Relaxed surfaces of SrNi3Ge2 (P63/mmc)

Miller indices refer to the conventional cell with roughly a = 4.0 Å, c = 14.2 Å. A slab's termination, or an adsorbate's site, needn't be the most stable one. Unless it was free, the lattice is the bulk crystal's, which may come from another functional.

A (0001) slab (4 Ge, 6 Ni and 2 Sr atoms), relaxed in r2SCAN with the first 4 atoms held:
12
Lattice="4.0176 0 0 -2.0088 3.4793 0 0 0 27.4249" pbc="T T F"
Ni 0 0 11.258
Ni 2.009 1.16 12.267
Ge 0 2.32 12.609
Sr 0 0 14.815
Sr 0 0 7.826
Ge 2.009 1.16 9.899
Ni 0 2.32 10.246
Ge 0 2.32 17
Ni 2.009 1.16 17.382
Ni 0 0 18.474
Ni 0 2.32 19.349
Ge 2.009 1.16 19.751

A (10-13) slab (32 Ge, 48 Ni and 16 Sr atoms), relaxed in r2SCAN:
96
Lattice="8.0351 0 0 2.0088 17.6485 0 0 0 26.6222" pbc="T T F"
Ge 3.939 15.937 7.937
Ge 8.114 15.938 7.938
Ni 2.009 17.353 7.982
Ge 6.027 9.937 8.184
Ge 2.009 9.955 8.212
Sr 4.01 12.653 8.308
Sr 8.042 12.654 8.307
Ni 6.026 15.489 8.82
Ni 4.019 9.183 8.945
Ni 8.035 9.179 8.943
Ni 2.009 15.183 9.031
Ni 2.035 0.17 9.302
Ni 6.001 0.172 9.302
Ni 2.011 7.92 9.449
Sr 8.036 2.893 9.505
Ni 6.025 7.919 9.455
Sr 4.018 2.929 9.584
Ni 4.017 6.524 9.582
Ni 8.037 6.532 9.565
Ge 2.002 5.431 10.018
Ge 6.034 5.43 10.009
Ge 2.009 17.336 10.318
Ge 6.027 17.314 10.352
Ge 6.026 13.823 10.529
Ni 4.085 15.504 10.474
Ni 7.968 15.504 10.474
Ge 2.009 13.605 10.648
Ge 4.037 8.223 11.09
Ge 8.016 8.22 11.088
Sr 6.027 10.706 11.283
Sr 2.008 10.599 11.359
Ni 2.01 7.149 11.742
Ni 6.025 7.119 11.753
Ni 4.05 13.356 11.773
Ni 8.003 13.356 11.772
Ni 2.009 15.63 11.895
Ni 4.009 5.739 12.013
Ni 8.044 5.736 11.999
Ni 6.026 15.683 12.042
Ni 2.011 4.289 12.097
Ni 6.024 4.312 12.107
Sr 2 0.862 12.459
Sr 6.036 0.862 12.461
Ge 8.032 3.367 12.826
Ge 4.021 3.37 12.858
Ge 3.988 15.299 13.109
Ge 8.065 15.299 13.109
Ni 2.009 13.526 13.284
Ni 6.026 13.54 13.338
Ge 4.047 11.767 13.513
Ge 8.006 11.767 13.513
Ge 2.005 6.047 13.764
Ge 6.029 6.05 13.796
Sr 4.027 8.556 14.163
Sr 8.026 8.556 14.161
Ni 4.015 5.128 14.525
Ni 8.037 5.105 14.516
Ni 2.017 3.679 14.609
Ni 6.017 3.682 14.623
Ni 2.009 11.382 14.58
Ni 6.026 11.436 14.727
Ni 3.985 13.71 14.85
Ni 8.068 13.71 14.85
Ni 4.016 2.268 14.88
Ni 8.036 2.298 14.869
Sr 2.008 16.36 15.339
Sr 6.027 16.467 15.264
Ge 1.99 1.194 15.533
Ge 6.045 1.197 15.534
Ge 6.026 13.461 15.974
Ni 3.95 11.562 16.148
Ni 8.102 11.562 16.149
Ge 2.009 13.243 16.093
Ge 6.026 9.73 16.304
Ge 2.008 9.752 16.27
Ge 4.024 3.986 16.604
Ge 8.028 3.988 16.613
Ni 2.01 2.893 17.041
Sr 2.008 6.488 17.038
Ni 6.024 2.885 17.057
Sr 6.026 6.524 17.117
Ni 4.015 1.498 17.173
Ni 8.036 1.499 17.168
Ni 3.992 9.247 17.321
Ni 8.06 9.246 17.32
Ni 6.026 11.883 17.591
Ni 2.007 0.234 17.677
Ni 6.027 0.238 17.679
Ni 2.009 11.577 17.803
Sr 4.025 14.413 18.315
Sr 8.028 14.412 18.316
Ge 2.008 17.129 18.439
Ge 6.026 17.111 18.411
Ni 6.026 9.713 18.641
Ge 4.096 11.129 18.685
Ge 7.957 11.128 18.685

A (10-12) slab (32 Ge, 48 Ni and 16 Sr atoms), relaxed in r2SCAN:
96
Lattice="8.0351 0 0 0 15.8412 0 0 0 27.9026" pbc="T T F"
Ni 8.023 6.356 8.121
Ni 6.026 14.225 8.096
Ge 4.099 12.815 8.241
Ge 7.962 12.834 8.245
Ni 2.039 5.03 8.526
Ni 5.973 5.032 8.51
Sr 6.031 1.579 9.04
Sr 1.987 1.588 9.09
Ge 8.022 4.127 9.056
Sr 4.026 9.697 9.102
Sr 8.031 9.721 9.08
Ge 4.009 4.061 9.221
Ni 2.014 12.523 9.201
Ge 1.949 7.167 9.311
Ge 6.084 7.152 9.348
Ni 0.028 14.847 9.355
Ni 3.987 14.828 9.354
Ni 6.029 12.248 9.459
Ni 4.01 6.279 10.036
Ni 0.01 6.255 10.42
Ge 6.031 14.531 10.435
Ge 2.003 14.513 10.492
Ni 2.06 4.887 10.944
Ni 5.974 4.891 10.928
Ni 0.069 12.77 10.857
Ni 3.955 12.767 10.86
Ge 2.01 11.136 11.159
Ni -0.001 3.494 11.319
Ge 6.03 10.942 11.309
Ni 4.016 3.396 11.466
Ge 1.968 2.655 12.246
Ge 6.067 2.656 12.229
Sr 2.001 8.111 12.324
Ni 6.033 13.12 12.27
Sr 4.03 0.183 12.359
Sr 8.024 0.164 12.436
Ge 4.012 5.583 12.369
Sr 6.047 8.02 12.4
Ni 3.986 10.852 12.446
Ni 2.011 13.18 12.41
Ni 0.036 10.853 12.451
Ge 0.019 5.522 12.569
Ni 2.064 4.725 13.43
Ni 5.986 4.728 13.414
Ge 4.052 12.972 13.506
Ge 8.009 12.968 13.518
Ni 0.006 3.352 13.882
Ni 6.029 11.247 13.921
Ni 4.024 3.319 14.021
Ni 2.011 11.265 13.982
Ge 0.035 9.54 14.397
Ge 3.991 9.544 14.385
Ni 1.968 1.943 14.489
Ni 6.081 1.946 14.473
Ge 4.036 1.149 15.334
Ge 8.03 1.088 15.533
Sr 0.013 6.488 15.543
Sr 4.006 6.507 15.467
Ni 6.028 9.332 15.493
Ni 4.054 11.659 15.451
Ni 8.004 11.661 15.457
Sr 2.029 14.492 15.502
Ni 2.015 9.392 15.633
Sr 6.018 14.402 15.579
Ge 2.049 4.015 15.674
Ge 5.985 4.016 15.656
Ni 8.033 3.275 16.436
Ni 4.017 3.177 16.584
Ge 2.012 11.57 16.593
Ge 6.028 11.376 16.744
Ni 1.957 1.78 16.974
Ni 6.078 1.784 16.959
Ni 4.086 9.742 17.045
Ni 7.973 9.745 17.043
Ge 6.021 7.999 17.41
Ni 4.027 0.416 17.482
Ge 2.014 7.981 17.468
Ni 8.027 0.392 17.866
Ni 2.011 10.264 18.444
Ni 4.046 7.665 18.548
Ni 8.004 7.684 18.549
Ge 5.967 15.346 18.591
Ge 2.067 15.36 18.555
Ge 8.026 2.61 18.681
Ni 6.031 9.989 18.701
Ge 4.004 2.544 18.847
Sr 6.005 5.083 18.813
Sr 0.009 12.815 18.8
Sr 4.013 12.791 18.822
Sr 2.013 5.092 18.862
Ni 1.955 1.639 19.393
Ni 6.057 1.64 19.376
Ge 0.082 9.697 19.662
Ge 3.945 9.678 19.658
Ni 4.006 0.315 19.781
Ni 2.008 8.287 19.806

A (11-20) slab (24 Ge, 36 Ni and 12 Sr atoms), relaxed in r2SCAN:
72
Lattice="6.9586 0 0 0 14.231 0 0 0 25.4439" pbc="T T F"
Sr 0.219 3.558 7.367
Sr 6.74 10.673 7.367
Ge 4.832 1.292 7.669
Ge 4.832 5.824 7.669
Ge 2.127 8.407 7.669
Ge 2.127 12.939 7.669
Ni 2.512 0.937 7.795
Ni 2.512 6.178 7.795
Ni 4.446 8.053 7.795
Ni 4.446 13.294 7.795
Ni 0 0 7.859
Ni 0 7.115 7.859
Ge 1.19 1.427 9.624
Sr 3.59 3.558 9.568
Ge 1.19 5.688 9.624
Ge 5.768 8.543 9.624
Sr 3.368 10.673 9.568
Ge 5.768 12.804 9.624
Ni 5.83 0.965 9.796
Ni 5.83 6.151 9.796
Ni 1.128 8.08 9.796
Ni 1.128 13.266 9.796
Ni 3.479 0 9.859
Ni 3.479 7.115 9.859
Ni 2.239 1.053 11.706
Ge 4.574 1.343 11.719
Sr 6.942 3.558 11.672
Ge 4.574 5.772 11.719
Ni 2.239 6.062 11.706
Ni 4.72 8.169 11.706
Ge 2.385 8.459 11.719
Sr 0.017 10.673 11.672
Ge 2.385 12.888 11.719
Ni 4.72 13.177 11.706
Ni 0 0 11.822
Ni 0 7.115 11.822
Ni 3.479 0 13.622
Ni 3.479 7.115 13.622
Ni 5.718 1.053 13.738
Ge 1.094 1.343 13.725
Ge 1.094 5.772 13.725
Ni 5.718 6.062 13.738
Ni 1.241 8.169 13.738
Ge 5.864 8.459 13.725
Ge 5.864 12.888 13.725
Ni 1.241 13.177 13.738
Sr 3.462 3.558 13.772
Sr 3.496 10.673 13.772
Ni 0 0 15.585
Ni 2.351 0.965 15.648
Ni 2.351 6.151 15.648
Ni 0 7.115 15.585
Ni 4.608 8.08 15.648
Ni 4.608 13.266 15.648
Ge 4.67 1.427 15.82
Ge 4.67 5.688 15.82
Ge 2.289 8.543 15.82
Ge 2.289 12.804 15.82
Sr 0.111 3.558 15.876
Sr 6.848 10.673 15.876
Ni 3.479 0 17.584
Ni 5.992 0.937 17.649
Ni 5.992 6.178 17.649
Ni 3.479 7.115 17.584
Ni 0.967 8.053 17.649
Ni 0.967 13.294 17.649
Ge 1.352 1.292 17.774
Ge 1.352 5.824 17.774
Ge 5.606 8.407 17.774
Ge 5.606 12.939 17.774
Sr 3.698 3.558 18.077
Sr 3.261 10.673 18.077
